Relaxed structures from a DFT study of O at the Σ13 (431)[-111] symmetric tilt grain boundary in bcc Mo

They can include metastable forms and reference structures, such as a clean host or a free molecule. Learned potentials proposed many of the starting structures, and made any amorphous part.

A periodic cell (Mo160O), relaxed in r2SCAN with the first 24 atoms held:
161
Lattice="10.9146 0 0 -4.5478 9.2756 0 0 0 25.2111" pbc="T T T"
Mo 1.447 1.663 0.618
Mo 4.175 1.663 0.618
Mo 6.904 1.663 0.618
Mo 9.633 1.663 0.618
Mo -2.049 4.208 0.898
Mo 0.68 4.208 0.898
Mo 3.409 4.208 0.898
Mo 6.138 4.208 0.898
Mo -2.865 6.838 1.715
Mo -0.137 6.838 1.715
Mo 2.592 6.838 1.715
Mo 5.321 6.838 1.715
Mo -0.591 2.2 23.496
Mo 2.138 2.2 23.496
Mo 4.866 2.2 23.496
Mo 7.595 2.2 23.496
Mo -4.323 8.845 24.313
Mo -1.594 8.845 24.313
Mo 1.135 8.845 24.313
Mo 3.864 8.845 24.313
Mo -0.827 6.301 24.593
Mo 1.902 6.301 24.593
Mo 4.63 6.301 24.593
Mo 7.359 6.301 24.593
Mo -3.892 9.241 2.325
Mo -1.163 9.24 2.323
Mo 1.565 9.24 2.325
Mo 4.294 9.239 2.324
Mo -0.266 2.512 2.938
Mo 2.462 2.514 2.937
Mo 5.19 2.512 2.939
Mo 7.919 2.513 2.938
Mo -1.124 4.971 3.451
Mo 1.603 4.97 3.452
Mo 4.333 4.97 3.451
Mo 7.061 4.97 3.451
Mo -2.051 7.47 4.153
Mo 0.675 7.473 4.157
Mo 3.405 7.47 4.152
Mo 6.131 7.471 4.155
Mo 1.582 0.698 4.766
Mo 4.308 0.701 4.768
Mo 7.037 0.701 4.765
Mo 9.765 0.7 4.766
Mo 0.657 3.202 5.369
Mo 3.384 3.202 5.371
Mo 6.113 3.202 5.368
Mo 8.842 3.201 5.367
Mo -0.226 5.684 5.965
Mo 2.504 5.685 5.963
Mo 5.232 5.684 5.964
Mo 7.961 5.686 5.962
Mo -3.88 8.193 6.616
Mo -1.159 8.192 6.631
Mo 1.57 8.192 6.622
Mo 4.299 8.192 6.624
Mo -0.217 1.407 7.214
Mo 2.508 1.406 7.222
Mo 5.234 1.404 7.219
Mo 7.965 1.405 7.217
Mo -1.148 3.915 7.823
Mo 1.581 3.909 7.824
Mo 4.308 3.909 7.825
Mo 7.042 3.908 7.822
Mo -2.056 6.413 8.435
Mo 0.669 6.405 8.441
Mo 3.398 6.406 8.441
Mo 6.136 6.403 8.44
Mo -2.984 8.911 9.136
Mo -0.262 8.907 9.137
Mo 2.465 8.907 9.129
Mo 5.225 8.895 9.091
Mo 3.422 2.102 9.65
Mo 6.151 2.104 9.646
Mo 8.893 2.094 9.638
Mo 0.699 2.094 9.653
Mo -0.228 4.635 10.279
Mo 2.506 4.635 10.277
Mo 5.243 4.641 10.279
Mo 7.957 4.634 10.303
Mo -1.251 7.038 10.89
Mo 1.475 7.026 10.89
Mo 4.21 7.04 10.886
Mo 6.935 7.057 10.888
Mo 8.041 0.353 11.514
Mo 2.494 0.399 11.671
Mo 5.141 0.4 11.671
Mo 10.649 0.385 11.671
Mo -1.008 2.934 12.001
Mo 1.71 2.944 11.989
Mo 4.433 2.959 11.996
Mo 7.2 2.955 11.972
O 6.759 0.567 13.11
Mo -3.284 7.608 13.222
Mo -0.587 7.606 13.238
Mo 4.914 7.601 13.23
Mo 2.138 7.671 13.221
Mo 0.233 5.093 13.474
Mo 2.941 5.085 13.476
Mo 5.667 5.064 13.508
Mo 8.385 5.058 13.503
Mo 1.036 2.448 14.336
Mo 3.741 2.449 14.339
Mo 6.467 2.484 14.367
Mo 9.241 2.488 14.363
Mo 2.047 0.035 14.944
Mo 10.241 0.044 14.947
Mo 4.739 0.035 15
Mo 7.561 0.045 15.027
Mo 1.161 6.77 15.548
Mo 3.876 6.769 15.543
Mo -1.573 6.754 15.552
Mo 6.613 6.763 15.556
Mo -0.71 4.311 16.065
Mo 2.012 4.314 16.062
Mo 4.738 4.315 16.075
Mo 7.467 4.313 16.075
Mo 0.222 1.801 16.785
Mo 2.94 1.815 16.784
Mo 5.669 1.806 16.789
Mo 8.406 1.816 16.798
Mo -3.412 8.575 17.389
Mo -0.689 8.576 17.382
Mo 2.05 8.576 17.393
Mo 4.78 8.572 17.404
Mo -2.491 6.071 17.989
Mo 0.237 6.073 17.99
Mo 2.963 6.075 17.987
Mo 5.691 6.073 17.987
Mo -1.609 3.587 18.585
Mo 1.117 3.587 18.581
Mo 3.842 3.587 18.583
Mo 6.572 3.587 18.586
Mo 2.051 1.069 19.252
Mo 4.779 1.069 19.254
Mo 7.509 1.072 19.255
Mo 10.241 1.07 19.257
Mo -1.618 7.857 19.843
Mo 1.11 7.856 19.845
Mo 3.842 7.856 19.843
Mo 6.572 7.856 19.844
Mo -0.694 5.352 20.442
Mo 2.035 5.355 20.444
Mo 4.762 5.354 20.443
Mo 7.491 5.353 20.442
Mo 0.222 2.85 21.059
Mo 2.95 2.85 21.056
Mo 5.678 2.849 21.06
Mo 8.408 2.85 21.061
Mo 1.152 0.342 21.762
Mo 3.88 0.343 21.76
Mo 6.61 0.342 21.761
Mo 9.338 0.343 21.76
Mo -2.538 7.159 22.272
Mo 0.19 7.16 22.272
Mo 2.918 7.16 22.274
Mo 5.647 7.158 22.271
Mo -1.619 4.608 22.886
Mo 1.109 4.608 22.885
Mo 3.838 4.608 22.886
Mo 6.566 4.608 22.887

A periodic cell (Mo160O), relaxed in r2SCAN with the first 24 atoms held:
161
Lattice="10.9146 0 0 -4.5478 9.2756 0 0 0 25.2111" pbc="T T T"
Mo 1.447 1.663 0.618
Mo 4.175 1.663 0.618
Mo 6.904 1.663 0.618
Mo 9.633 1.663 0.618
Mo -2.049 4.208 0.898
Mo 0.68 4.208 0.898
Mo 3.409 4.208 0.898
Mo 6.138 4.208 0.898
Mo -2.865 6.838 1.715
Mo -0.137 6.838 1.715
Mo 2.592 6.838 1.715
Mo 5.321 6.838 1.715
Mo -0.591 2.2 23.496
Mo 2.138 2.2 23.496
Mo 4.866 2.2 23.496
Mo 7.595 2.2 23.496
Mo -4.323 8.845 24.313
Mo -1.594 8.845 24.313
Mo 1.135 8.845 24.313
Mo 3.864 8.845 24.313
Mo -0.827 6.301 24.593
Mo 1.902 6.301 24.593
Mo 4.63 6.301 24.593
Mo 7.359 6.301 24.593
Mo -3.892 9.24 2.324
Mo -1.164 9.24 2.326
Mo 1.565 9.241 2.326
Mo 4.294 9.241 2.324
Mo -0.267 2.513 2.938
Mo 2.462 2.513 2.936
Mo 5.19 2.514 2.937
Mo 7.918 2.514 2.937
Mo 1.603 4.971 3.45
Mo 4.333 4.971 3.449
Mo 7.064 4.972 3.449
Mo -1.126 4.971 3.451
Mo -2.054 7.473 4.155
Mo 0.671 7.473 4.155
Mo 3.4 7.472 4.156
Mo 6.133 7.473 4.152
Mo 1.578 0.7 4.767
Mo 4.306 0.701 4.766
Mo 7.034 0.702 4.765
Mo 9.764 0.701 4.765
Mo 0.654 3.204 5.365
Mo 3.384 3.2 5.364
Mo 6.116 3.2 5.365
Mo 8.842 3.204 5.369
Mo -0.229 5.689 5.962
Mo 2.501 5.686 5.955
Mo 5.237 5.684 5.954
Mo 7.962 5.688 5.964
Mo -3.884 8.195 6.626
Mo -1.162 8.199 6.631
Mo 1.56 8.199 6.628
Mo 4.294 8.198 6.616
Mo -0.226 1.406 7.216
Mo 2.51 1.407 7.219
Mo 5.232 1.407 7.223
Mo 7.961 1.41 7.22
Mo -1.147 3.915 7.829
Mo 1.577 3.91 7.803
Mo 4.322 3.907 7.803
Mo 7.048 3.905 7.821
Mo -2.052 6.405 8.449
Mo 0.664 6.418 8.438
Mo 3.406 6.42 8.405
Mo 6.134 6.404 8.434
Mo -2.99 8.913 9.139
Mo -0.272 8.918 9.147
Mo 2.455 8.909 9.138
Mo 5.181 8.892 9.112
Mo 0.698 2.112 9.61
Mo 3.418 2.113 9.658
Mo 6.157 2.093 9.658
Mo 8.883 2.092 9.653
Mo 2.553 4.688 10.19
Mo -0.21 4.618 10.31
Mo 5.278 4.64 10.259
Mo 8 4.623 10.293
Mo -1.25 7.043 10.898
Mo 4.178 7.014 10.876
Mo 6.954 7.023 10.884
Mo 1.47 7.059 10.892
Mo 10.509 0.172 11.563
Mo 2.469 0.43 11.682
Mo 5.172 0.396 11.68
Mo 7.898 0.384 11.68
Mo -0.919 2.856 12.02
Mo 7.205 2.945 11.998
Mo 4.48 2.982 11.992
Mo 1.889 3.198 12.002
O 0.78 1.556 12.52
Mo -3.274 7.606 13.24
Mo -0.563 7.64 13.226
Mo 2.174 7.632 13.226
Mo 4.911 7.594 13.223
Mo 0.191 5.092 13.528
Mo 2.946 5.083 13.52
Mo 5.673 5.054 13.509
Mo 8.413 5.073 13.476
Mo 6.491 2.443 14.335
Mo 3.768 2.449 14.351
Mo 1.032 2.471 14.391
Mo 9.172 2.466 14.38
Mo 7.524 0.032 14.949
Mo 2.071 0.017 14.993
Mo 4.794 0.046 14.951
Mo 10.239 0.042 14.962
Mo -1.566 6.766 15.562
Mo 1.157 6.77 15.557
Mo 3.889 6.768 15.559
Mo 6.619 6.756 15.555
Mo -0.712 4.312 16.081
Mo 2.021 4.316 16.104
Mo 4.747 4.305 16.073
Mo 7.474 4.312 16.076
Mo 0.21 1.8 16.795
Mo 2.942 1.809 16.786
Mo 5.676 1.801 16.782
Mo 8.397 1.801 16.794
Mo -3.415 8.57 17.397
Mo -0.68 8.572 17.398
Mo 2.042 8.573 17.392
Mo 4.775 8.57 17.382
Mo -2.492 6.069 17.992
Mo 0.235 6.073 17.996
Mo 2.966 6.069 17.989
Mo 5.693 6.068 17.993
Mo -1.613 3.583 18.59
Mo 1.115 3.584 18.59
Mo 3.848 3.579 18.59
Mo 6.573 3.582 18.585
Mo 2.051 1.066 19.257
Mo 4.78 1.068 19.254
Mo 7.509 1.064 19.255
Mo 10.238 1.067 19.26
Mo -1.617 7.856 19.845
Mo 1.114 7.854 19.845
Mo 3.84 7.855 19.844
Mo 6.568 7.853 19.842
Mo -0.694 5.353 20.446
Mo 2.035 5.353 20.446
Mo 4.762 5.352 20.444
Mo 7.491 5.352 20.447
Mo 0.221 2.847 21.062
Mo 2.951 2.848 21.06
Mo 5.68 2.846 21.06
Mo 8.407 2.849 21.059
Mo 1.154 0.341 21.763
Mo 3.881 0.341 21.762
Mo 6.609 0.342 21.761
Mo 9.338 0.341 21.761
Mo -2.54 7.158 22.274
Mo 0.189 7.158 22.273
Mo 2.918 7.158 22.273
Mo 5.648 7.159 22.274
Mo -1.62 4.607 22.888
Mo 1.11 4.608 22.887
Mo 3.84 4.607 22.886
Mo 6.567 4.608 22.887

A periodic cell (Mo160O), relaxed in r2SCAN with the first 24 atoms held:
161
Lattice="10.9146 0 0 -4.5478 9.2756 0 0 0 25.2111" pbc="T T T"
Mo 1.447 1.663 0.618
Mo 4.175 1.663 0.618
Mo 6.904 1.663 0.618
Mo 9.633 1.663 0.618
Mo -2.049 4.208 0.898
Mo 0.68 4.208 0.898
Mo 3.409 4.208 0.898
Mo 6.138 4.208 0.898
Mo -2.865 6.838 1.715
Mo -0.137 6.838 1.715
Mo 2.592 6.838 1.715
Mo 5.321 6.838 1.715
Mo -0.591 2.2 23.496
Mo 2.138 2.2 23.496
Mo 4.866 2.2 23.496
Mo 7.595 2.2 23.496
Mo -4.323 8.845 24.313
Mo -1.594 8.845 24.313
Mo 1.135 8.845 24.313
Mo 3.864 8.845 24.313
Mo -0.827 6.301 24.593
Mo 1.902 6.301 24.593
Mo 4.63 6.301 24.593
Mo 7.359 6.301 24.593
Mo -3.894 9.238 2.323
Mo -1.166 9.238 2.324
Mo 1.562 9.238 2.325
Mo 4.291 9.239 2.326
Mo -0.271 2.511 2.936
Mo 2.457 2.509 2.939
Mo 5.186 2.509 2.936
Mo 7.916 2.51 2.936
Mo -1.126 4.967 3.448
Mo 7.058 4.964 3.447
Mo 1.6 4.967 3.45
Mo 4.327 4.966 3.45
Mo -2.058 7.465 4.151
Mo 0.67 7.467 4.154
Mo 3.395 7.467 4.153
Mo 6.125 7.464 4.155
Mo 1.57 0.691 4.762
Mo 4.299 0.694 4.767
Mo 7.026 0.696 4.768
Mo 9.756 0.694 4.764
Mo 0.651 3.192 5.368
Mo 3.377 3.194 5.367
Mo 6.105 3.192 5.365
Mo 8.837 3.192 5.364
Mo -0.229 5.675 5.963
Mo 2.495 5.677 5.962
Mo 5.224 5.68 5.953
Mo 7.958 5.675 5.952
Mo -3.899 8.187 6.616
Mo -1.166 8.182 6.623
Mo 1.559 8.189 6.628
Mo 4.284 8.187 6.622
Mo -0.234 1.395 7.216
Mo 2.496 1.396 7.216
Mo 5.221 1.399 7.227
Mo 7.952 1.396 7.22
Mo -1.147 3.894 7.815
Mo 1.582 3.894 7.833
Mo 4.296 3.894 7.807
Mo 7.037 3.895 7.803
Mo -2.068 6.385 8.431
Mo 0.67 6.387 8.442
Mo 3.387 6.402 8.437
Mo 6.121 6.403 8.408
Mo -3.021 8.876 9.119
Mo -0.269 8.875 9.11
Mo 2.455 8.902 9.134
Mo 5.171 8.891 9.137
Mo 0.664 2.079 9.637
Mo 3.431 2.084 9.667
Mo 6.162 2.108 9.651
Mo 8.877 2.087 9.651
Mo 5.253 4.64 10.206
Mo -0.192 4.619 10.29
Mo 2.508 4.645 10.295
Mo 7.999 4.629 10.256
Mo -1.236 7.003 10.883
Mo 1.471 7.047 10.899
Mo 4.192 7.046 10.896
Mo 6.874 6.963 10.881
Mo 2.228 0.079 11.579
Mo 5.243 0.384 11.642
Mo 7.89 0.387 11.683
Mo 10.6 0.365 11.672
O 3.47 1.627 11.725
Mo 1.771 2.902 12.004
Mo -0.979 2.951 11.996
Mo 7.218 2.979 11.999
Mo 4.647 3.22 12.095
Mo -3.29 7.587 13.233
Mo -0.548 7.632 13.228
Mo 2.167 7.649 13.233
Mo 4.9 7.645 13.228
Mo 0.239 5.09 13.483
Mo 2.923 5.111 13.517
Mo 5.711 5.119 13.548
Mo 8.415 5.056 13.506
Mo 1.049 2.488 14.346
Mo 9.242 2.456 14.339
Mo 3.822 2.548 14.432
Mo 6.527 2.462 14.36
Mo 2.08 0.075 14.927
Mo 10.272 0.051 14.949
Mo 4.799 0.064 14.956
Mo 7.533 0.058 14.955
Mo -1.556 6.78 15.549
Mo 1.165 6.787 15.559
Mo 3.89 6.787 15.566
Mo 6.619 6.778 15.572
Mo -0.701 4.326 16.072
Mo 2.011 4.338 16.086
Mo 4.752 4.319 16.097
Mo 7.492 4.318 16.085
Mo 0.231 1.816 16.782
Mo 2.952 1.816 16.79
Mo 5.698 1.813 16.797
Mo 8.424 1.815 16.786
Mo -3.398 8.589 17.38
Mo -0.677 8.59 17.386
Mo 2.054 8.588 17.396
Mo 4.782 8.59 17.393
Mo -2.48 6.082 17.993
Mo 0.241 6.087 17.994
Mo 2.973 6.086 17.994
Mo 5.706 6.089 17.998
Mo -1.602 3.594 18.587
Mo 1.123 3.596 18.587
Mo 3.853 3.596 18.591
Mo 6.584 3.593 18.588
Mo 2.06 1.078 19.253
Mo 4.788 1.077 19.258
Mo 7.519 1.077 19.257
Mo 10.248 1.077 19.253
Mo -1.611 7.865 19.842
Mo 1.118 7.865 19.842
Mo 3.848 7.867 19.845
Mo 6.577 7.864 19.84
Mo -0.688 5.36 20.447
Mo 2.04 5.361 20.446
Mo 4.769 5.361 20.448
Mo 7.499 5.36 20.447
Mo 0.226 2.854 21.059
Mo 2.953 2.854 21.061
Mo 5.684 2.854 21.061
Mo 8.414 2.854 21.06
Mo 1.156 0.346 21.761
Mo 3.885 0.346 21.761
Mo 6.614 0.346 21.762
Mo 9.343 0.345 21.761
Mo -2.536 7.163 22.272
Mo 0.192 7.163 22.273
Mo 2.92 7.163 22.274
Mo 5.65 7.163 22.274
Mo -1.617 4.61 22.887
Mo 1.111 4.609 22.887
Mo 3.841 4.609 22.887
Mo 6.57 4.609 22.888

A periodic cell (Mo160O), relaxed in r2SCAN with the first 24 atoms held:
161
Lattice="10.9146 0 0 -4.5478 9.2756 0 0 0 25.2111" pbc="T T T"
Mo 1.447 1.663 0.618
Mo 4.175 1.663 0.618
Mo 6.904 1.663 0.618
Mo 9.633 1.663 0.618
Mo -2.049 4.208 0.898
Mo 0.68 4.208 0.898
Mo 3.409 4.208 0.898
Mo 6.138 4.208 0.898
Mo -2.865 6.838 1.715
Mo -0.137 6.838 1.715
Mo 2.592 6.838 1.715
Mo 5.321 6.838 1.715
Mo -0.591 2.2 23.496
Mo 2.138 2.2 23.496
Mo 4.866 2.2 23.496
Mo 7.595 2.2 23.496
Mo -4.323 8.845 24.313
Mo -1.594 8.845 24.313
Mo 1.135 8.845 24.313
Mo 3.864 8.845 24.313
Mo -0.827 6.301 24.593
Mo 1.902 6.301 24.593
Mo 4.63 6.301 24.593
Mo 7.359 6.301 24.593
Mo -3.896 9.243 2.328
Mo -1.166 9.243 2.327
Mo 1.562 9.244 2.325
Mo 4.29 9.242 2.328
Mo -0.268 2.516 2.938
Mo 2.462 2.516 2.94
Mo 5.19 2.516 2.94
Mo 7.918 2.516 2.94
Mo -1.127 4.973 3.452
Mo 1.605 4.975 3.452
Mo 4.333 4.976 3.453
Mo 7.06 4.975 3.452
Mo -2.059 7.479 4.156
Mo 0.671 7.474 4.153
Mo 3.397 7.482 4.159
Mo 6.128 7.479 4.158
Mo 1.577 0.707 4.771
Mo 4.31 0.703 4.772
Mo 7.035 0.706 4.774
Mo 9.76 0.708 4.774
Mo 0.654 3.204 5.369
Mo 3.386 3.207 5.37
Mo 6.114 3.208 5.373
Mo 8.839 3.208 5.369
Mo -0.227 5.695 5.955
Mo 2.504 5.695 5.958
Mo 5.23 5.698 5.963
Mo 7.959 5.694 5.962
Mo -3.892 8.212 6.634
Mo -1.163 8.209 6.628
Mo 1.571 8.219 6.639
Mo 4.295 8.21 6.638
Mo -0.223 1.418 7.229
Mo 2.511 1.419 7.224
Mo 5.238 1.419 7.228
Mo 7.961 1.411 7.242
Mo -1.152 3.904 7.815
Mo 1.585 3.912 7.811
Mo 4.32 3.923 7.823
Mo 7.043 3.927 7.827
Mo -2.068 6.423 8.432
Mo 0.66 6.412 8.407
Mo 3.389 6.422 8.431
Mo 6.127 6.433 8.431
Mo -2.981 8.932 9.142
Mo -0.27 8.924 9.142
Mo 5.208 8.943 9.148
Mo 2.459 8.94 9.162
Mo 6.167 2.153 9.646
Mo 0.717 2.118 9.667
Mo 3.438 2.122 9.655
Mo 8.893 2.095 9.684
Mo -0.223 4.625 10.226
Mo 2.523 4.653 10.251
Mo 5.238 4.705 10.276
Mo 7.978 4.674 10.264
Mo 1.352 6.916 10.847
Mo -1.267 7.066 10.885
Mo 4.232 7.075 10.853
Mo 6.926 7.082 10.882
O 2.422 8.664 11.361
Mo -0.111 0.461 11.743
Mo 2.559 0.46 11.728
Mo 5.195 0.479 11.704
Mo -0.955 3.045 12.006
Mo 1.75 2.99 11.993
Mo 4.476 2.984 11.987
Mo 7.203 2.994 11.994
Mo 8.306 0.613 12.338
Mo -3.277 7.589 13.219
Mo -0.568 7.586 13.226
Mo 2.185 7.561 13.205
Mo 4.945 7.551 13.23
Mo 5.685 5.045 13.539
Mo 0.224 5.072 13.527
Mo 2.94 5.059 13.531
Mo 8.403 5.055 13.533
Mo 1.048 2.436 14.327
Mo 3.78 2.429 14.327
Mo 6.5 2.439 14.33
Mo 9.246 2.464 14.343
Mo 2.051 0.028 14.928
Mo 4.796 0.022 14.928
Mo 10.245 0.029 14.92
Mo 7.522 0.016 14.96
Mo 3.885 6.748 15.557
Mo -1.568 6.76 15.558
Mo 1.165 6.76 15.553
Mo 6.62 6.753 15.565
Mo -0.704 4.301 16.082
Mo 2.022 4.292 16.073
Mo 4.748 4.291 16.076
Mo 7.479 4.295 16.078
Mo 0.222 1.79 16.772
Mo 2.953 1.786 16.766
Mo 5.679 1.785 16.776
Mo 8.41 1.789 16.778
Mo -3.413 8.565 17.382
Mo -0.685 8.563 17.381
Mo 2.041 8.562 17.392
Mo 4.776 8.564 17.384
Mo -2.491 6.061 17.993
Mo 0.237 6.056 17.99
Mo 2.966 6.06 17.991
Mo 5.695 6.061 17.988
Mo -1.609 3.572 18.583
Mo 1.122 3.569 18.58
Mo 3.848 3.571 18.581
Mo 6.577 3.571 18.582
Mo 2.054 1.06 19.247
Mo 4.781 1.062 19.248
Mo 10.24 1.06 19.248
Mo 7.511 1.06 19.252
Mo 3.845 7.849 19.84
Mo -1.614 7.851 19.839
Mo 1.114 7.852 19.837
Mo 6.572 7.851 19.84
Mo -0.691 5.346 20.443
Mo 2.038 5.347 20.442
Mo 4.766 5.346 20.443
Mo 7.493 5.346 20.443
Mo 0.224 2.843 21.056
Mo 2.952 2.842 21.055
Mo 5.68 2.842 21.056
Mo 8.409 2.843 21.057
Mo 1.153 0.338 21.759
Mo 3.881 0.337 21.76
Mo 6.61 0.338 21.759
Mo 9.339 0.339 21.759
Mo -2.539 7.155 22.271
Mo 0.19 7.156 22.272
Mo 2.918 7.155 22.27
Mo 5.648 7.156 22.271
Mo -1.618 4.606 22.885
Mo 1.112 4.604 22.886
Mo 3.84 4.605 22.886
Mo 6.568 4.605 22.886

A periodic cell (Mo160O), relaxed in r2SCAN with the first 24 atoms held:
161
Lattice="10.9146 0 0 -4.5478 9.2756 0 0 0 25.2111" pbc="T T T"
Mo 1.447 1.663 0.618
Mo 4.175 1.663 0.618
Mo 6.904 1.663 0.618
Mo 9.633 1.663 0.618
Mo -2.049 4.208 0.898
Mo 0.68 4.208 0.898
Mo 3.409 4.208 0.898
Mo 6.138 4.208 0.898
Mo -2.865 6.838 1.715
Mo -0.137 6.838 1.715
Mo 2.592 6.838 1.715
Mo 5.321 6.838 1.715
Mo -0.591 2.2 23.496
Mo 2.138 2.2 23.496
Mo 4.866 2.2 23.496
Mo 7.595 2.2 23.496
Mo -4.323 8.845 24.313
Mo -1.594 8.845 24.313
Mo 1.135 8.845 24.313
Mo 3.864 8.845 24.313
Mo -0.827 6.301 24.593
Mo 1.902 6.301 24.593
Mo 4.63 6.301 24.593
Mo 7.359 6.301 24.593
Mo -3.895 9.243 2.325
Mo -1.167 9.244 2.325
Mo 1.561 9.243 2.329
Mo 4.291 9.245 2.328
Mo -0.268 2.519 2.936
Mo 2.46 2.517 2.938
Mo 5.188 2.517 2.942
Mo 7.915 2.518 2.937
Mo -1.128 4.978 3.451
Mo 1.603 4.976 3.453
Mo 4.33 4.974 3.453
Mo 7.057 4.976 3.45
Mo -2.06 7.481 4.156
Mo 0.67 7.48 4.156
Mo 3.397 7.476 4.156
Mo 6.125 7.48 4.152
Mo 1.577 0.707 4.767
Mo 4.302 0.708 4.775
Mo 7.03 0.708 4.771
Mo 9.76 0.704 4.762
Mo 0.652 3.213 5.365
Mo 3.38 3.21 5.375
Mo 6.105 3.211 5.374
Mo 8.836 3.213 5.363
Mo -0.229 5.701 5.964
Mo 2.506 5.699 5.964
Mo 5.228 5.698 5.963
Mo 7.951 5.704 5.957
Mo -3.887 8.204 6.636
Mo -1.161 8.21 6.634
Mo 1.568 8.209 6.63
Mo 4.295 8.207 6.626
Mo -0.228 1.421 7.205
Mo 2.502 1.42 7.23
Mo 5.228 1.417 7.23
Mo 7.959 1.421 7.22
Mo -1.166 3.946 7.798
Mo 1.58 3.933 7.824
Mo 4.305 3.906 7.841
Mo 7.035 3.918 7.82
Mo -2.068 6.436 8.441
Mo 0.672 6.426 8.44
Mo 3.397 6.422 8.441
Mo 6.124 6.422 8.431
Mo -0.224 8.907 9.135
Mo 2.484 8.928 9.136
Mo 5.198 8.918 9.133
Mo -2.98 8.911 9.153
Mo 8.892 2.116 9.649
Mo 0.6 2.204 9.552
Mo 3.462 2.068 9.692
Mo 6.154 2.112 9.659
Mo 7.982 4.644 10.255
Mo -0.231 4.687 10.286
Mo 2.513 4.673 10.281
Mo 5.25 4.668 10.269
O 1.697 1.012 10.847
Mo 6.924 7.005 10.901
Mo -1.268 7.078 10.865
Mo 1.485 7.074 10.892
Mo 4.204 7.066 10.886
Mo 10.691 0.332 11.707
Mo 5.351 0.436 11.742
Mo 8.016 0.418 11.703
Mo -0.991 2.96 11.989
Mo 1.731 2.956 11.973
Mo 4.515 3.02 12.006
Mo 7.213 2.966 11.991
Mo 2.87 0.559 12.476
Mo -3.3 7.542 13.22
Mo -0.563 7.551 13.224
Mo 2.181 7.585 13.22
Mo 4.913 7.585 13.225
Mo 0.237 5.02 13.526
Mo 2.937 5.044 13.506
Mo 5.669 5.034 13.54
Mo 8.41 5.042 13.51
Mo 1.057 2.448 14.33
Mo 3.789 2.435 14.33
Mo 6.51 2.428 14.332
Mo 9.241 2.429 14.333
Mo 4.806 0.005 14.945
Mo 7.515 0.017 14.933
Mo 10.253 0.023 14.934
Mo 2.049 0 14.977
Mo -1.566 6.737 15.562
Mo 1.169 6.739 15.554
Mo 6.618 6.742 15.56
Mo 3.891 6.75 15.561
Mo -0.707 4.283 16.078
Mo 2.029 4.284 16.073
Mo 4.755 4.294 16.081
Mo 7.486 4.283 16.077
Mo 0.223 1.78 16.782
Mo 2.954 1.78 16.779
Mo 5.683 1.783 16.773
Mo 8.409 1.778 16.772
Mo -3.419 8.551 17.398
Mo -0.677 8.554 17.387
Mo 2.05 8.555 17.39
Mo 4.773 8.557 17.385
Mo 5.695 6.046 17.988
Mo -2.488 6.052 17.995
Mo 0.241 6.052 17.988
Mo 2.966 6.056 17.992
Mo -1.608 3.566 18.585
Mo 1.122 3.566 18.583
Mo 3.85 3.566 18.584
Mo 6.581 3.563 18.584
Mo 4.785 1.053 19.249
Mo 7.513 1.055 19.25
Mo 2.057 1.055 19.253
Mo 10.238 1.059 19.25
Mo -1.61 7.843 19.844
Mo 1.116 7.846 19.842
Mo 3.846 7.845 19.84
Mo 6.574 7.848 19.839
Mo -0.69 5.342 20.444
Mo 2.038 5.341 20.444
Mo 4.767 5.342 20.444
Mo 7.495 5.342 20.443
Mo 0.224 2.838 21.057
Mo 2.954 2.839 21.057
Mo 5.682 2.839 21.057
Mo 8.411 2.839 21.057
Mo 1.153 0.335 21.759
Mo 3.882 0.336 21.761
Mo 6.611 0.334 21.761
Mo 9.339 0.333 21.763
Mo -2.538 7.152 22.271
Mo 0.191 7.153 22.273
Mo 2.919 7.153 22.271
Mo 5.647 7.152 22.273
Mo -1.616 4.604 22.887
Mo 1.113 4.604 22.886
Mo 3.841 4.604 22.886
Mo 6.57 4.603 22.887
